Relaxed surfaces of KYPt4 (R-3m)

Miller indices refer to the conventional cell with roughly a = 5.4 Å, c = 26.6 Å. A slab's termination, or an adsorbate's site, needn't be the most stable one. Unless it was free, the lattice is the bulk crystal's, which may come from another functional.

A (0001) slab (8 K, 32 Pt and 8 Y atoms), relaxed in r2SCAN:
48
Lattice="5.4633 0 0 0 9.4626 0 0 0 33.4445" pbc="T T F"
K 2.732 7.819 7.809
K 0 3.215 7.93
Pt 0 0.015 8
Pt 0 7.892 10.124
Pt 1.341 0.789 10.156
Pt 4.122 0.789 10.156
Pt 1.395 5.481 10.24
Pt 4.068 5.481 10.24
Pt 2.732 3.198 10.258
Y 2.732 7.897 11.511
Y 0 3.136 11.557
Pt 2.732 1.491 12.267
Pt 0 6.401 12.272
Y 2.732 4.732 12.944
Y 0 9.458 12.922
Pt 1.327 2.378 14.319
Pt 4.136 2.378 14.319
Pt 0 4.698 14.31
Pt 1.4 7.119 14.372
Pt 4.064 7.119 14.372
Pt 2.732 9.412 14.378
K 2.732 4.731 16.307
K 0 9.461 16.326
Pt 0 3.161 16.69
Pt 2.732 7.879 16.754
K 2.732 1.579 17.119
K 0 6.309 17.138
Pt 0 1.627 19.066
Pt 1.332 3.92 19.072
Pt 4.131 3.92 19.072
Pt 2.732 6.342 19.135
Pt 1.405 8.662 19.125
Pt 4.059 8.662 19.125
Y 2.732 1.581 20.523
Y 0 6.307 20.501
Pt 0 0.086 21.178
Pt 2.732 4.639 21.172
Y 0 3.143 21.933
Y 2.732 7.904 21.887
Pt 1.337 5.559 23.205
Pt 4.127 5.559 23.205
Pt 0 7.842 23.186
Pt 1.39 0.788 23.288
Pt 4.073 0.788 23.288
Pt 2.732 3.147 23.32
Pt 2.732 1.562 25.444
K 2.732 7.824 25.514
K 0 3.221 25.635

A (0001) slab (4 K, 16 Pt and 4 Y atoms), relaxed in r2SCAN with the first 12 atoms held:
24
Lattice="5.4633 0 0 -2.7316 4.7313 0 0 0 33.0412" pbc="T T F"
Pt 2.732 1.577 12.251
Y 0 0 12.929
Pt -1.331 2.386 14.336
Pt 1.331 2.386 14.336
Pt 0 4.691 14.336
K 0 0 16.319
Pt 0 3.154 16.722
K 2.732 1.577 17.126
Pt 0 1.618 19.108
Pt -1.331 3.922 19.108
Pt 1.331 3.922 19.108
Y 2.732 1.577 20.515
K 0 3.154 7.638
Pt 0 0 8.044
Pt 1.346 0.777 10.176
Pt 4.117 0.777 10.176
Pt 2.732 3.177 10.176
Y 0 3.154 11.507
Pt 0 0 21.186
Y 0 3.154 21.909
Pt 1.401 0.809 23.256
Pt 4.063 0.809 23.256
Pt 2.732 3.114 23.256
K 0 3.154 25.443
